Relaxed crystal structures

Mg2TeS (I-42d), relaxed in r2SCAN+rVV10:
{"group": "I-42d", "cell": {"a": 6.052, "c": 11.97}, "sites": [["Mg", "8d", 0.2935, 0.25, 0.125], ["Te", "4a", 0, 0, 0], ["S", "4b", 0, 0, 0.5]]}

Ca2SeS (I-42d), relaxed in r2SCAN+rVV10:
{"group": "I-42d", "cell": {"a": 6.415, "c": 12.706}, "sites": [["Ca", "8d", 0.2649, 0.25, 0.125], ["Se", "4a", 0, 0, 0], ["S", "4b", 0, 0, 0.5]]}

Mg2TeSe (I-42d), relaxed in r2SCAN+rVV10:
{"group": "I-42d", "cell": {"a": 6.189, "c": 12.318}, "sites": [["Mg", "8d", 0.2773, 0.25, 0.125], ["Te", "4a", 0, 0, 0], ["Se", "4b", 0, 0, 0.5]]}

Ca2TeS (I-42d), relaxed in r2SCAN+rVV10:
{"group": "I-42d", "cell": {"a": 7.533, "c": 8.791}, "sites": [["Ca", "8d", 0.2892, 0.25, 0.125], ["Te", "4a", 0, 0, 0], ["S", "4b", 0, 0, 0.5]]}

CaTe (F-43m), relaxed in r2SCAN+rVV10:
{"group": "F-43m", "cell": {"a": 7.045}, "sites": [["Ca", "4a", 0, 0, 0], ["Te", "4c", 0.25, 0.25, 0.25]]}

Mg2SeS (I-42d), relaxed in r2SCAN+rVV10:
{"group": "I-42d", "cell": {"a": 5.79, "c": 11.554}, "sites": [["Mg", "8d", 0.266, 0.25, 0.125], ["Se", "4a", 0, 0, 0], ["S", "4b", 0, 0, 0.5]]}

MgTe (F-43m), relaxed in r2SCAN+rVV10:
{"group": "F-43m", "cell": {"a": 6.441}, "sites": [["Mg", "4a", 0, 0, 0], ["Te", "4c", 0.25, 0.25, 0.25]]}
